Relaxed structures from a DFT study of the aqueous oxidation of the Si-H bond of SiH(SiH3)2-H (a cluster model of silicon) by HO2⁻; 1 further explicit water, multistep oxidation

They can include metastable forms and fragments. Learned potentials proposed many of the starting structures.

The reactants' complex (11 H, 3 O and 3 Si atoms, charge -1, singlet), relaxed in B3LYP-D4 in a continuum of water:
17
pbc="F F F"
Si -0.112 -1.66 1.737
Si -0.089 0.676 1.619
Si 1.132 1.449 -0.211
H 0.523 1.202 2.888
O -1.022 -0.266 -0.734
O -2.059 0.626 -1.256
O 0.073 -1.289 -2.828
H 0.591 -2.162 2.955
H 0.575 -2.27 0.569
H -1.5 -2.193 1.796
H -1.467 1.234 1.619
H 0.277 2.165 -1.199
H 2.174 2.446 0.193
H 1.87 0.355 -0.894
H -1.578 1.463 -1.389
H 0.961 -0.907 -2.872
H -0.349 -0.869 -1.992

The products' complex (11 H, 3 O and 3 Si atoms, charge -1, singlet), relaxed in B3LYP-D4 in a continuum of water:
17
pbc="F F F"
Si 0.033 -1.603 -2.326
Si 0.249 -0.642 -0.178
Si 1.801 1.128 -0.41
H -1.58 -0.744 1.915
O -1.156 -0.174 0.458
O -1.877 -1.097 2.811
O -1.44 2.384 1
H -0.855 -2.802 -2.329
H 1.353 -2.035 -2.872
H -0.547 -0.636 -3.302
H 0.96 -1.678 0.65
H 3.107 0.635 -0.94
H 2.086 1.814 0.885
H 1.318 2.174 -1.356
H -1.282 -0.679 3.45
H -1.325 1.403 0.799
H -0.847 2.553 1.746

An intermediate (11 H, 3 O and 3 Si atoms, charge -1, singlet), relaxed in B3LYP-D4 in a continuum of water:
17
pbc="F F F"
Si 1.406 0.489 1.811
Si 0.814 0.673 -0.466
Si -1.421 1.15 -1
H 1.781 0.497 -1.6
O 0.244 -1.77 -1.747
O 0.595 -1.234 -0.432
O -1.448 -2.119 1.111
H 1.287 -0.828 2.502
H 2.822 0.929 1.999
H 0.572 1.453 2.589
H 1.095 2.221 -0.359
H -2.011 2 0.077
H -2.35 -0.006 -1.175
H -1.521 1.961 -2.251
H 1.093 -1.736 -2.222
H -2.253 -1.893 0.625
H -0.707 -1.788 0.537
